Relaxed structures: Mg9In4

In Mg9In4, one Mg atom in 27 (site 3 of 3) was replaced by Ca or Au. All runs used one cell of 39 atoms, in which the atoms and the lattice relaxed.

Mg9In4 (I4/m), relaxed in HSE06:
{"group": "I4/m", "cell": {"a": 11.444, "c": 4.531}, "sites": [["In", "8h", 0.1425, 0.2329, 0], ["Mg", "2a", 0, 0, 0], ["Mg", "8h", 0.05, 0.8102, 0.5], ["Mg", "8h", 0.0828, 0.6141, 0]]}

Mg9In4 (I4/m), relaxed in HSE12s:
{"group": "I4/m", "cell": {"a": 11.455, "c": 4.533}, "sites": [["In", "8h", 0.143, 0.2329, 0], ["Mg", "2a", 0, 0, 0], ["Mg", "8h", 0.0495, 0.8101, 0.5], ["Mg", "8h", 0.0825, 0.6142, 0]]}

Ca substituting for Mg (site 3 of 3) in Mg9In4 (I4/m), 1 in 27, relaxed in r2SCAN:
39
Lattice="5.7407 -5.7166 6.8153 5.723 5.6987 -6.8153 5.723 5.6987 6.8153" pbc="T T T"
In 8.431 4.123 -2.363
In 4.101 3.048 -2.258
Mg 4.389 0.873 0
In 8.859 1.474 0
Ca 6.406 3.513 0
Mg 10.379 4.373 0
Mg 7.926 6.423 0
In 9.864 8.757 0
Mg 12.73 4.738 2.234
Mg 4.773 -1.335 2.273
Mg 9.306 -0.622 2.287
Mg 2.172 0.598 2.25
Mg 6.713 1.217 2.33
Mg 10.849 2.148 2.264
In 4.101 3.048 2.258
Mg 10.133 6.674 2.288
Mg 12.043 9.219 2.312
In 8.431 4.123 2.363
Mg 11.469 0.049 4.503
Mg 4.41 0.975 4.527
In 13.095 2.678 4.488
Mg 6.32 3.521 4.503
Mg 10.496 4.363 4.542
Mg 15.029 5.076 4.528
Mg 12.436 6.916 4.486
Mg 5.126 -3.551 4.552
Mg 7.007 -0.961 4.581
In 8.799 1.6 4.559
Mg 7.895 6.297 4.565
In 7.296 -3.05 6.815
Mg 9.244 -0.578 6.815
Mg 6.672 1.296 6.815
Mg 10.874 2.123 6.815
In 8.371 4.055 6.815
Mg 12.761 4.714 6.815
Mg 5.739 5.675 6.815
Mg 11.469 0.049 9.128
In 8.799 1.6 9.072
In 13.095 2.678 9.142

Ca substituting for Mg (site 3 of 3) in Mg9In4 (I4/m), 1 in 27, relaxed in PBEsol:
39
Lattice="5.7256 -5.6991 6.7875 5.707 5.6804 -6.7875 5.707 5.6804 6.7875" pbc="T T T"
In 4.069 3.04 -2.251
In 8.399 4.076 -2.343
Mg 4.38 0.864 0
In 8.833 1.508 0
Ca 6.356 3.497 0
Mg 10.374 4.359 0
Mg 7.903 6.368 0
In 9.811 8.73 0
Mg 2.171 0.574 2.244
Mg 12.7 4.732 2.229
Mg 4.769 -1.333 2.267
Mg 9.276 -0.597 2.277
Mg 6.68 1.222 2.316
Mg 10.845 2.145 2.256
In 4.069 3.04 2.251
In 8.399 4.076 2.343
Mg 10.104 6.635 2.275
Mg 11.989 9.188 2.294
Mg 5.138 -3.536 4.531
Mg 11.439 0.042 4.49
Mg 4.397 0.954 4.512
In 8.775 1.614 4.537
In 13.08 2.669 4.473
Mg 6.282 3.507 4.494
Mg 10.476 4.348 4.521
Mg 14.983 5.084 4.511
Mg 7.878 6.254 4.543
Mg 12.387 6.902 4.472
Mg 6.993 -0.948 4.558
In 7.309 -3.042 6.788
Mg 9.219 -0.557 6.788
Mg 6.644 1.29 6.788
Mg 10.862 2.123 6.788
In 8.35 4.027 6.788
Mg 12.73 4.71 6.788
Mg 5.721 5.662 6.788
In 8.775 1.614 9.038
Mg 11.439 0.042 9.085
In 13.08 2.669 9.102

Ca substituting for Mg (site 3 of 3) in Mg9In4 (I4/m), 1 in 27, relaxed in HSE06:
39
Lattice="5.7815 -5.7451 6.8429 5.7564 5.7198 -6.8429 5.7564 5.7198 6.8429" pbc="T T T"
In 8.483 4.096 -2.368
In 4.094 3.053 -2.275
Mg 4.414 0.854 0
In 8.919 1.512 0
Ca 6.405 3.518 0
Mg 10.465 4.385 0
Mg 7.975 6.414 0
In 9.891 8.787 0
Mg 12.811 4.768 2.245
Mg 4.819 -1.345 2.287
Mg 9.366 -0.597 2.295
Mg 2.187 0.569 2.263
Mg 6.738 1.222 2.342
Mg 10.953 2.154 2.275
In 4.094 3.053 2.275
Mg 10.195 6.675 2.293
Mg 12.086 9.25 2.315
In 8.483 4.096 2.368
Mg 11.544 0.041 4.521
In 13.206 2.691 4.507
Mg 6.33 3.53 4.527
Mg 15.122 5.123 4.548
Mg 12.495 6.942 4.501
Mg 5.196 -3.566 4.568
Mg 7.054 -0.952 4.598
Mg 4.439 0.955 4.55
In 8.853 1.626 4.576
Mg 10.576 4.375 4.556
Mg 7.944 6.288 4.58
In 7.383 -3.064 6.843
Mg 9.3 -0.557 6.843
Mg 6.698 1.295 6.843
Mg 10.97 2.129 6.843
In 8.426 4.043 6.843
Mg 12.839 4.747 6.843
Mg 5.772 5.701 6.843
In 8.853 1.626 9.11
Mg 11.544 0.041 9.164
In 13.206 2.691 9.179

Ca substituting for Mg (site 3 of 3) in Mg9In4 (I4/m), 1 in 27, relaxed in HSE12s:
39
Lattice="5.7875 -5.7499 6.8483 5.7632 5.7255 -6.8483 5.7632 5.7255 6.8483" pbc="T T T"
In 8.494 4.096 -2.37
In 4.092 3.055 -2.28
Mg 4.416 0.852 0
In 8.932 1.52 0
Ca 6.405 3.522 0
Mg 10.483 4.388 0
Mg 7.986 6.415 0
In 9.897 8.798 0
Mg 12.827 4.776 2.247
Mg 4.828 -1.347 2.288
Mg 9.375 -0.591 2.297
Mg 2.19 0.563 2.266
Mg 6.743 1.225 2.345
Mg 10.972 2.158 2.276
In 4.092 3.055 2.28
Mg 10.206 6.678 2.294
Mg 12.096 9.26 2.317
In 8.494 4.096 2.37
Mg 11.556 0.043 4.524
In 13.224 2.694 4.513
Mg 6.332 3.534 4.531
Mg 12.506 6.95 4.504
Mg 5.208 -3.568 4.572
Mg 7.063 -0.95 4.601
Mg 4.443 0.952 4.555
In 8.863 1.632 4.579
Mg 10.591 4.379 4.56
Mg 15.138 5.134 4.552
Mg 7.954 6.289 4.583
In 7.4 -3.068 6.848
Mg 9.308 -0.55 6.848
Mg 6.701 1.299 6.848
Mg 10.989 2.132 6.848
In 8.436 4.041 6.848
Mg 12.854 4.758 6.848
Mg 5.779 5.706 6.848
In 8.863 1.632 9.118
Mg 11.556 0.043 9.173
In 13.224 2.694 9.184

Au substituting for Mg (site 3 of 3) in Mg9In4 (I4/m), 1 in 27, relaxed in r2SCAN:
39
Lattice="5.6914 -5.6281 6.7443 5.708 5.6449 -6.7443 5.708 5.6449 6.7443" pbc="T T T"
In 4.022 3.005 -2.363
In 8.394 4.022 -2.258
Mg 5.72 5.515 -2.197
Mg 4.42 1.138 0
In 8.769 1.697 0
Au 6.093 3.646 0
Mg 10.513 4.348 0
Mg 7.832 6.055 0
In 9.778 8.644 0
Mg 4.786 -1.225 2.2
Mg 9.217 -0.534 2.219
Mg 6.642 1.454 2.154
Mg 5.72 5.515 2.197
Mg 10.12 6.557 2.216
Mg 12 9.141 2.199
Mg 2.162 0.566 2.267
Mg 10.846 2.146 2.297
In 8.394 4.022 2.258
Mg 12.723 4.714 2.296
In 4.022 3.005 2.363
Mg 5.138 -3.499 4.447
Mg 7.015 -0.931 4.449
Mg 4.412 0.912 4.529
In 8.764 1.58 4.504
Mg 6.292 3.496 4.545
Mg 10.494 4.42 4.544
Mg 14.925 5.111 4.525
Mg 7.87 6.211 4.478
In 12.988 2.589 4.565
Mg 12.35 7.099 4.59
Mg 5.692 -5.615 6.744
In 7.292 -3.012 6.744
Mg 9.286 -0.682 6.744
Mg 6.692 1.269 6.744
Mg 10.805 2.149 6.744
In 8.39 4.105 6.744
Mg 12.711 4.767 6.744
In 12.988 2.589 8.923
In 8.764 1.58 8.985

Au substituting for Mg (site 3 of 3) in Mg9In4 (I4/m), 1 in 27, relaxed in PBEsol:
39
Lattice="5.6767 -5.6036 6.7248 5.7004 5.6277 -6.7248 5.7004 5.6277 6.7248" pbc="T T T"
In 4.001 2.998 -2.354
In 8.377 4.002 -2.254
Mg 5.713 5.494 -2.188
Mg 11.373 0.039 0
Mg 4.412 1.134 0
In 8.745 1.72 0
Au 6.111 3.608 0
Mg 10.499 4.341 0
Mg 7.821 6.022 0
In 9.747 8.617 0
Mg 6.618 1.457 2.145
Mg 4.782 -1.216 2.193
Mg 9.194 -0.51 2.212
Mg 5.713 5.494 2.188
Mg 10.104 6.535 2.211
Mg 11.966 9.115 2.192
Mg 2.158 0.553 2.257
Mg 10.84 2.147 2.293
In 8.377 4.002 2.254
Mg 12.7 4.714 2.287
In 4.001 2.998 2.354
Mg 5.14 -3.481 4.432
Mg 7 -0.913 4.438
Mg 4.404 0.908 4.514
In 8.748 1.595 4.492
Mg 6.266 3.487 4.533
Mg 10.482 4.411 4.531
Mg 14.895 5.118 4.513
Mg 7.858 6.18 4.467
In 12.979 2.586 4.555
Mg 12.319 7.084 4.58
In 7.287 -2.996 6.725
Mg 9.279 -0.672 6.725
Mg 6.675 1.268 6.725
Mg 10.797 2.146 6.725
In 8.374 4.078 6.725
Mg 12.688 4.764 6.725
In 12.979 2.586 8.895
In 8.748 1.595 8.957

Au substituting for Mg (site 3 of 3) in Mg9In4 (I4/m), 1 in 27, relaxed in HSE06:
39
Lattice="5.7181 -5.666 6.7706 5.7327 5.6809 -6.7706 5.7327 5.6809 6.7706" pbc="T T T"
In 4.027 3.022 -2.363
In 8.43 4.03 -2.268
Mg 5.744 5.556 -2.207
Mg 11.449 0.028 0
Mg 4.444 1.125 0
In 8.794 1.733 0
Au 6.125 3.669 0
Mg 10.571 4.379 0
Mg 7.868 6.078 0
In 9.798 8.701 0
Mg 4.818 -1.237 2.211
Mg 9.259 -0.519 2.232
Mg 6.658 1.45 2.172
Mg 5.744 5.556 2.207
Mg 10.165 6.589 2.226
Mg 12.031 9.202 2.211
Mg 2.171 0.549 2.273
Mg 10.915 2.158 2.303
In 8.43 4.029 2.268
Mg 12.778 4.752 2.297
In 4.027 3.022 2.363
Mg 5.182 -3.523 4.468
Mg 7.045 -0.929 4.473
Mg 4.432 0.909 4.544
In 8.799 1.61 4.524
Mg 14.992 5.162 4.538
Mg 7.904 6.23 4.497
In 13.067 2.606 4.585
Mg 6.298 3.521 4.56
Mg 10.551 4.444 4.559
Mg 12.391 7.131 4.599
In 7.347 -3.034 6.771
Mg 9.332 -0.668 6.771
Mg 6.705 1.279 6.771
Mg 10.873 2.162 6.771
In 8.425 4.105 6.771
Mg 12.767 4.809 6.771
In 8.799 1.61 9.017
In 13.067 2.606 8.956

Au substituting for Mg (site 3 of 3) in Mg9In4 (I4/m), 1 in 27, relaxed in HSE12s:
39
Lattice="5.7244 -5.6733 6.7746 5.7362 5.6854 -6.7746 5.7362 5.6854 6.7746" pbc="T T T"
In 4.03 3.025 -2.357
In 8.433 4.027 -2.267
Mg 5.748 5.565 -2.21
Mg 11.458 0.024 0
Mg 4.446 1.113 0
In 8.8 1.733 0
Au 6.125 3.674 0
Mg 10.579 4.381 0
Mg 7.875 6.083 0
In 9.8 8.707 0
Mg 4.824 -1.244 2.214
Mg 9.269 -0.519 2.236
Mg 6.661 1.444 2.176
Mg 5.748 5.565 2.21
Mg 10.17 6.592 2.229
Mg 12.033 9.208 2.215
Mg 2.174 0.544 2.274
Mg 10.928 2.159 2.302
In 8.433 4.027 2.267
Mg 12.789 4.758 2.297
In 4.03 3.025 2.357
Mg 5.191 -3.527 4.473
Mg 7.053 -0.927 4.478
Mg 4.434 0.907 4.545
In 8.807 1.617 4.527
Mg 15.005 5.166 4.538
Mg 7.91 6.229 4.501
In 13.084 2.608 4.584
Mg 6.297 3.522 4.56
Mg 10.56 4.442 4.56
Mg 12.397 7.129 4.598
In 7.359 -3.038 6.775
Mg 9.338 -0.661 6.775
Mg 6.706 1.282 6.775
Mg 10.889 2.163 6.775
In 8.428 4.099 6.775
Mg 12.778 4.811 6.775
In 8.807 1.617 9.022
In 13.084 2.608 8.965
